Relaxed structures from a DFT study of CHCHCCCHC adsorbed on Ir(211)

They can include metastable forms and reference structures, such as a clean host or a free molecule. Learned potentials proposed many of the starting structures, and made any amorphous part.

A slab (C6H3Ir72), relaxed in rev-vdW-DF2 with the first 36 atoms held:
81
Lattice="10.5678 0 0 -2.1136 10.3543 0 0 0 25" pbc="T T F"
Ir 9.511 0.863 6
Ir 7.397 2.589 6
Ir 5.284 4.314 6
Ir 3.17 6.04 6
Ir 1.057 7.766 6
Ir -1.057 9.492 6
Ir 3.523 0 6.788
Ir 1.409 1.726 6.788
Ir -0.705 3.451 6.788
Ir 7.75 5.177 6.788
Ir 5.636 6.903 6.788
Ir 3.523 8.629 6.788
Ir 5.988 0.863 7.575
Ir 3.875 2.589 7.575
Ir 1.761 4.314 7.575
Ir -0.352 6.04 7.575
Ir 8.102 7.766 7.575
Ir 5.988 9.492 7.575
Ir 0 0 8.363
Ir 8.454 1.726 8.363
Ir 6.341 3.451 8.363
Ir 4.227 5.177 8.363
Ir 2.114 6.903 8.363
Ir 0 8.629 8.363
Ir 2.466 0.863 9.151
Ir 0.352 2.589 9.151
Ir 8.806 4.314 9.151
Ir 6.693 6.04 9.151
Ir 4.579 7.766 9.151
Ir 2.466 9.492 9.151
Ir 7.045 0 9.938
Ir 4.932 1.726 9.938
Ir 2.818 3.451 9.938
Ir 0.705 5.177 9.938
Ir -1.409 6.903 9.938
Ir 7.045 8.629 9.938
Ir 9.493 0.851 10.698
Ir 7.383 2.568 10.714
Ir 5.268 4.301 10.727
Ir 3.159 6.032 10.714
Ir 1.047 7.742 10.714
Ir -1.067 9.475 10.706
Ir 1.396 1.706 11.473
Ir 9.835 3.402 11.488
Ir 7.727 5.151 11.466
Ir 5.615 6.888 11.46
Ir 3.501 8.613 11.466
Ir 1.401 10.332 11.457
Ir 5.979 9.501 12.239
Ir 5.986 0.87 12.253
Ir 3.89 2.577 12.269
Ir 1.788 4.318 12.276
Ir -0.345 6.036 12.254
Ir 8.098 7.778 12.254
Ir -2.093 10.328 13.018
Ir 6.345 3.458 13.139
Ir -0.015 8.62 13.118
Ir 4.234 5.179 13.156
Ir 2.131 6.908 13.155
Ir 8.473 1.712 13.307
Ir 2.48 0.795 13.841
Ir 8.78 4.341 13.804
Ir 6.68 6.061 13.785
Ir 4.559 7.756 13.786
Ir 2.41 9.48 13.778
Ir 0.301 2.67 13.864
Ir 0.636 5.196 14.509
Ir 9.097 6.868 14.498
Ir 7.027 8.634 14.547
Ir 4.826 10.281 14.541
Ir 4.916 1.66 14.6
Ir 2.796 3.455 14.573
C 8.726 0.578 15.008
C 0.376 1.42 15.432
C 1.782 1.511 15.617
C 9.867 0.609 15.857
C 3.993 2.499 16.171
C 2.603 2.307 16.482
H 9.892 0.071 16.812
H 4.58 3.099 16.877
H 2.157 2.772 17.369

A slab (C6H3Ir72), relaxed in rev-vdW-DF2 with the first 36 atoms held:
81
Lattice="10.5678 0 0 -2.1136 10.3543 0 0 0 25" pbc="T T F"
Ir 9.511 0.863 6
Ir 7.397 2.589 6
Ir 5.284 4.314 6
Ir 3.17 6.04 6
Ir 1.057 7.766 6
Ir -1.057 9.492 6
Ir 3.523 0 6.788
Ir 1.409 1.726 6.788
Ir -0.705 3.451 6.788
Ir 7.75 5.177 6.788
Ir 5.636 6.903 6.788
Ir 3.523 8.629 6.788
Ir 5.988 0.863 7.575
Ir 3.875 2.589 7.575
Ir 1.761 4.314 7.575
Ir -0.352 6.04 7.575
Ir 8.102 7.766 7.575
Ir 5.988 9.492 7.575
Ir 0 0 8.363
Ir 8.454 1.726 8.363
Ir 6.341 3.451 8.363
Ir 4.227 5.177 8.363
Ir 2.114 6.903 8.363
Ir 0 8.629 8.363
Ir 2.466 0.863 9.151
Ir 0.352 2.589 9.151
Ir 8.806 4.314 9.151
Ir 6.693 6.04 9.151
Ir 4.579 7.766 9.151
Ir 2.466 9.492 9.151
Ir 7.045 0 9.938
Ir 4.932 1.726 9.938
Ir 2.818 3.451 9.938
Ir 0.705 5.177 9.938
Ir -1.409 6.903 9.938
Ir 7.045 8.629 9.938
Ir 9.505 0.85 10.714
Ir 7.387 2.57 10.727
Ir 5.266 4.295 10.714
Ir 3.161 6.019 10.698
Ir 1.042 7.752 10.706
Ir -1.079 9.477 10.713
Ir 1.397 1.701 11.465
Ir 9.851 3.428 11.459
Ir 7.727 5.149 11.466
Ir 5.592 6.865 11.488
Ir 3.504 8.612 11.473
Ir 1.388 10.342 11.457
Ir 1.771 4.306 12.239
Ir 5.973 0.875 12.268
Ir 3.88 2.587 12.253
Ir -0.342 6.038 12.253
Ir 8.095 7.772 12.254
Ir 5.986 9.518 12.276
Ir 2.082 6.918 13.019
Ir 6.345 3.456 13.139
Ir -0.008 8.612 13.117
Ir -0.001 0.017 13.155
Ir 8.452 1.732 13.156
Ir 4.209 5.191 13.307
Ir 2.463 0.805 13.778
Ir 0.345 2.566 13.786
Ir 8.828 4.306 13.784
Ir 6.723 6.019 13.803
Ir 2.393 9.492 13.841
Ir 4.668 7.732 13.863
Ir 2.765 3.332 14.541
Ir 0.708 5.158 14.546
Ir 9.135 6.835 14.498
Ir 7.076 8.565 14.509
Ir 4.868 1.697 14.599
Ir 4.937 10.334 14.573
C 3.049 5.21 15.006
C 3.423 7.553 15.428
C 3.235 8.95 15.615
C 2.841 6.336 15.85
C 5.875 0.96 16.17
C 3.85 9.913 16.481
H 2.304 6.252 16.802
H 6.347 1.655 16.876
H 4.394 9.568 17.368

A slab (C6H3Ir72), relaxed in rev-vdW-DF2 with the first 36 atoms held:
81
Lattice="10.5678 0 0 -2.1136 10.3543 0 0 0 25" pbc="T T F"
Ir 9.511 0.863 6
Ir 7.397 2.589 6
Ir 5.284 4.314 6
Ir 3.17 6.04 6
Ir 1.057 7.766 6
Ir -1.057 9.492 6
Ir 3.523 0 6.788
Ir 1.409 1.726 6.788
Ir -0.705 3.451 6.788
Ir 7.75 5.177 6.788
Ir 5.636 6.903 6.788
Ir 3.523 8.629 6.788
Ir 5.988 0.863 7.575
Ir 3.875 2.589 7.575
Ir 1.761 4.314 7.575
Ir -0.352 6.04 7.575
Ir 8.102 7.766 7.575
Ir 5.988 9.492 7.575
Ir 0 0 8.363
Ir 8.454 1.726 8.363
Ir 6.341 3.451 8.363
Ir 4.227 5.177 8.363
Ir 2.114 6.903 8.363
Ir 0 8.629 8.363
Ir 2.466 0.863 9.151
Ir 0.352 2.589 9.151
Ir 8.806 4.314 9.151
Ir 6.693 6.04 9.151
Ir 4.579 7.766 9.151
Ir 2.466 9.492 9.151
Ir 7.045 0 9.938
Ir 4.932 1.726 9.938
Ir 2.818 3.451 9.938
Ir 0.705 5.177 9.938
Ir -1.409 6.903 9.938
Ir 7.045 8.629 9.938
Ir 9.492 0.85 10.704
Ir 7.375 2.579 10.726
Ir 5.271 4.301 10.721
Ir 3.16 6.015 10.707
Ir 1.039 7.744 10.713
Ir -1.069 9.472 10.712
Ir 3.514 8.587 11.424
Ir 1.397 1.693 11.481
Ir 9.833 3.432 11.47
Ir 7.73 5.165 11.466
Ir 5.624 6.894 11.464
Ir 1.393 10.326 11.462
Ir 6.001 0.86 12.274
Ir 3.883 2.583 12.276
Ir 1.777 4.317 12.257
Ir -0.361 6.069 12.275
Ir 8.099 7.78 12.271
Ir 5.994 9.499 12.276
Ir 10.513 0.036 13.063
Ir 8.435 1.733 13.122
Ir 2.109 6.891 13.101
Ir 6.337 3.459 13.17
Ir 4.234 5.187 13.164
Ir 0.021 8.639 13.187
Ir 0.326 2.608 13.794
Ir 8.794 4.336 13.788
Ir 6.664 6.021 13.777
Ir 4.558 7.759 13.758
Ir 2.515 9.434 13.75
Ir 2.354 0.887 13.874
Ir 2.732 3.429 14.509
Ir 0.655 5.122 14.504
Ir 4.868 1.704 14.572
Ir -1.365 6.853 14.649
Ir 6.974 8.658 14.586
Ir 4.882 10.279 14.634
C 0.216 9.537 15.163
C 1.574 9.938 15.419
C 8.529 8.525 15.611
C -0.707 8.774 15.993
C 5.864 0.586 16.173
C 4.443 0.396 16.354
H 6.391 1.114 16.98
H -0.375 8.488 16.999
H 3.947 0.814 17.239

A slab (C6H3Ir72), relaxed in rev-vdW-DF2 with the first 36 atoms held:
81
Lattice="10.5678 0 0 -2.1136 10.3543 0 0 0 25" pbc="T T F"
Ir 9.511 0.863 6
Ir 7.397 2.589 6
Ir 5.284 4.314 6
Ir 3.17 6.04 6
Ir 1.057 7.766 6
Ir -1.057 9.492 6
Ir 3.523 0 6.788
Ir 1.409 1.726 6.788
Ir -0.705 3.451 6.788
Ir 7.75 5.177 6.788
Ir 5.636 6.903 6.788
Ir 3.523 8.629 6.788
Ir 5.988 0.863 7.575
Ir 3.875 2.589 7.575
Ir 1.761 4.314 7.575
Ir -0.352 6.04 7.575
Ir 8.102 7.766 7.575
Ir 5.988 9.492 7.575
Ir 0 0 8.363
Ir 8.454 1.726 8.363
Ir 6.341 3.451 8.363
Ir 4.227 5.177 8.363
Ir 2.114 6.903 8.363
Ir 0 8.629 8.363
Ir 2.466 0.863 9.151
Ir 0.352 2.589 9.151
Ir 8.806 4.314 9.151
Ir 6.693 6.04 9.151
Ir 4.579 7.766 9.151
Ir 2.466 9.492 9.151
Ir 7.045 0 9.938
Ir 4.932 1.726 9.938
Ir 2.818 3.451 9.938
Ir 0.705 5.177 9.938
Ir -1.409 6.903 9.938
Ir 7.045 8.629 9.938
Ir 9.5 0.838 10.707
Ir 7.38 2.567 10.713
Ir 5.272 4.295 10.712
Ir 3.151 6.027 10.704
Ir 1.034 7.756 10.726
Ir -1.07 9.479 10.72
Ir 9.855 3.41 11.424
Ir 1.396 1.716 11.464
Ir 7.733 5.149 11.462
Ir 5.624 6.87 11.48
Ir 3.493 8.609 11.47
Ir 1.389 10.342 11.466
Ir 5.979 0.892 12.275
Ir 3.872 2.603 12.271
Ir 1.767 4.322 12.276
Ir -0.339 6.037 12.274
Ir 8.11 7.76 12.276
Ir 6.004 9.495 12.257
Ir 8.45 1.714 13.1
Ir 4.173 5.213 13.063
Ir 2.094 6.91 13.122
Ir 0.006 0.009 13.164
Ir 6.362 3.463 13.186
Ir -0.005 8.636 13.171
Ir 2.437 0.845 13.776
Ir 0.331 2.582 13.758
Ir 8.855 4.256 13.75
Ir 4.553 7.786 13.794
Ir 2.453 9.513 13.787
Ir 6.581 6.064 13.873
Ir 6.958 8.607 14.509
Ir 4.882 10.301 14.504
Ir 4.975 1.677 14.648
Ir 2.748 3.481 14.587
Ir 0.655 5.101 14.634
Ir 9.096 6.88 14.572
C 6.559 4.362 15.163
C 7.917 4.761 15.421
C 4.305 3.349 15.611
C 5.636 3.6 15.993
C -0.476 5.765 16.173
C 8.672 5.574 16.355
H 5.968 3.315 16.999
H 0.051 6.294 16.98
H 8.175 5.992 17.239
